Relaxed structures: monolayer WSSe (S side down) on Os(10-10)

The learned potential PET-MAD placed the sheet on the contact. DFT then relaxed the sheet and the contact's outer planes.

The sheet on a slab of the contact (Os48S8Se8W8), relaxed in r2SCAN+rVV10:
72
Lattice="0 5.5997 0 -12.932 0 0 0 0 27.2107" pbc="T T F"
Os -10.777 0 7.016
Os -6.466 0 7.016
Os -2.155 0 7.016
Os -10.777 2.8 7.016
Os -6.466 2.8 7.016
Os -2.155 2.8 7.016
Os -8.621 1.4 7.644
Os -4.311 1.4 7.644
Os 0 1.4 7.644
Os -8.621 4.2 7.644
Os -4.311 4.2 7.644
Os 0 4.2 7.644
Os -10.777 1.4 9.212
Os -6.466 1.4 9.212
Os -2.155 1.4 9.212
Os -10.777 4.2 9.212
Os -6.466 4.2 9.212
Os -2.155 4.2 9.212
Os -8.621 0 9.977
Os -4.311 0 9.977
Os 0 0 9.977
Os -8.621 2.8 9.977
Os -4.311 2.8 9.977
Os 0 2.8 9.977
Os -10.777 0 11.617
Os -6.466 0 11.617
Os -2.155 0 11.617
Os -10.777 2.8 11.617
Os -6.466 2.8 11.617
Os -2.155 2.8 11.617
Os -8.621 1.4 12.352
Os -4.311 1.4 12.352
Os 0 1.4 12.352
Os -8.621 4.2 12.352
Os -4.311 4.2 12.352
Os 0 4.2 12.352
Os -2.144 1.326 13.917
Os -10.779 1.409 13.874
Os -6.478 1.491 13.906
Os -6.477 4.126 13.917
Os -10.774 4.208 13.874
Os -2.144 4.291 13.906
Os -8.536 0 14.61
Os -4.154 2.799 14.628
Os -0.087 2.799 14.61
Os -4.468 5.599 14.629
Os -8.76 2.791 14.665
Os -12.793 5.591 14.664
S -11.72 0.06 16.881
S -8.35 0.051 16.906
S -5.039 0.058 16.926
S -9.837 2.859 16.88
S -3.586 2.858 16.926
S -0.275 2.851 16.906
S -1.899 0.077 16.963
S -6.727 2.877 16.962
W -9.991 0.995 18.413
W -11.567 3.795 18.413
W -6.721 1.015 18.46
W -3.486 1.007 18.513
W -0.312 1.002 18.494
W -8.314 3.802 18.494
W -5.139 3.806 18.513
W -1.904 3.815 18.46
Se -11.586 0.051 20.124
Se -8.371 0.094 20.138
Se -9.971 2.851 20.124
Se -0.254 2.894 20.138
Se -5.127 0.085 20.187
Se -1.885 0.052 20.214
Se -6.741 2.852 20.213
Se -3.499 2.886 20.187

The sheet on a slab of the contact (Os60S8Se8W8), relaxed in r2SCAN+rVV10:
84
Lattice="0 5.5997 0 -12.932 0 0 0 0 29.5703" pbc="T T F"
Os -10.777 1.4 7.017
Os -6.466 1.4 7.017
Os -2.155 1.4 7.017
Os -10.777 4.2 7.017
Os -6.466 4.2 7.017
Os -2.155 4.2 7.017
Os -8.621 0 7.662
Os -4.311 0 7.662
Os 0 0 7.662
Os -8.621 2.8 7.662
Os -4.311 2.8 7.662
Os 0 2.8 7.662
Os -10.777 0 9.234
Os -6.466 0 9.234
Os -2.155 0 9.234
Os -10.777 2.8 9.234
Os -6.466 2.8 9.234
Os -2.155 2.8 9.234
Os -8.621 1.4 9.99
Os -4.311 1.4 9.99
Os 0 1.4 9.99
Os -8.621 4.2 9.99
Os -4.311 4.2 9.99
Os 0 4.2 9.99
Os -10.777 1.4 11.588
Os -6.466 1.4 11.588
Os -2.155 1.4 11.588
Os -10.777 4.2 11.588
Os -6.466 4.2 11.588
Os -2.155 4.2 11.588
Os -8.621 0 12.356
Os -4.311 0 12.356
Os 0 0 12.356
Os -8.621 2.8 12.356
Os -4.311 2.8 12.356
Os 0 2.8 12.356
Os -10.777 0 13.964
Os -6.466 0 13.964
Os -2.155 0 13.964
Os -10.777 2.8 13.964
Os -6.466 2.8 13.964
Os -2.155 2.8 13.964
Os -8.621 1.4 14.705
Os -4.311 1.4 14.705
Os 0 1.4 14.705
Os -8.621 4.2 14.705
Os -4.311 4.2 14.705
Os 0 4.2 14.705
Os -6.468 1.409 16.229
Os -6.464 4.209 16.229
Os -10.766 1.331 16.262
Os -2.165 1.486 16.255
Os -2.166 4.131 16.262
Os -10.767 4.286 16.255
Os -12.8 2.796 16.98
Os -8.693 2.799 16.969
Os -4.421 2.791 17.023
Os -8.51 5.591 17.023
Os -4.24 5.599 16.969
Os -0.132 5.595 16.98
S -7.397 0.052 19.231
S -5.536 2.852 19.231
S -4.042 0.041 19.258
S -10.507 0.064 19.305
S -0.728 0.05 19.27
S -8.891 2.841 19.259
S -12.205 2.85 19.27
S -2.427 2.863 19.305
W -8.925 0.993 20.844
W -5.679 0.989 20.769
W -2.411 1.005 20.808
W -10.523 3.805 20.808
W -7.254 3.789 20.769
W -4.008 3.792 20.844
W -12.101 0.998 20.855
W -0.832 3.797 20.855
Se -7.273 0.044 22.482
Se -4.058 0.085 22.49
Se -0.81 0.075 22.529
Se -5.66 2.844 22.482
Se -12.123 2.875 22.529
Se -8.875 2.885 22.49
Se -10.504 0.042 22.559
Se -2.429 2.842 22.559
